Relaxed crystal structures

Sb2SiSe4 (R-3m), relaxed in rev-vdW-DF2:
{"group": "R-3m", "cell": {"a": 3.999, "c": 38.161}, "sites": [["Sb", "6c", 0, 0, 0.4239], ["Si", "3a", 0, 0, 0], ["Se", "6c", 0, 0, 0.1323], ["Se", "6c", 0, 0, 0.2939]]}

Bi2SiTe4 (R-3m), relaxed in rev-vdW-DF2:
{"group": "R-3m", "cell": {"a": 4.321, "c": 41.352}, "sites": [["Bi", "6c", 0, 0, 0.4229], ["Si", "3a", 0, 0, 0], ["Te", "6c", 0, 0, 0.1329], ["Te", "6c", 0, 0, 0.2953]]}

SiAs2Te4 (R-3m), relaxed in rev-vdW-DF2:
{"group": "R-3m", "cell": {"a": 4.093, "c": 38.963}, "sites": [["As", "6c", 0, 0, 0.4242], ["Si", "3a", 0, 0, 0], ["Te", "6c", 0, 0, 0.1319], ["Te", "6c", 0, 0, 0.291]]}

SiAs2Se4 (R-3m), relaxed in rev-vdW-DF2:
{"group": "R-3m", "cell": {"a": 3.817, "c": 36.981}, "sites": [["As", "6c", 0, 0, 0.4243], ["Si", "3a", 0, 0, 0], ["Se", "6c", 0, 0, 0.1304], ["Se", "6c", 0, 0, 0.2914]]}

SiAs2Se4 (Cm), relaxed in rev-vdW-DF2:
{"group": "Cm", "cell": {"a": 6.663, "b": 3.814, "c": 12.52, "beta": 100.03}, "sites": [["Si", "2a", 0.04, 0, 0], ["As", "2a", 0.4678, 0, 0.2728], ["As", "2a", 0.6145, 0, 0.7273], ["Se", "2a", 0.1511, 0, 0.3909], ["Se", "2a", 0.8875, 0, 0.6092], ["Se", "2a", 0.3084, 0, 0.8741], ["Se", "2a", 0.7266, 0, 0.1255]]}

Bi2SiSe4 (R-3m), relaxed in rev-vdW-DF2:
{"group": "R-3m", "cell": {"a": 4.078, "c": 38.667}, "sites": [["Bi", "6c", 0, 0, 0.4239], ["Si", "3a", 0, 0, 0], ["Se", "6c", 0, 0, 0.1326], ["Se", "6c", 0, 0, 0.295]]}
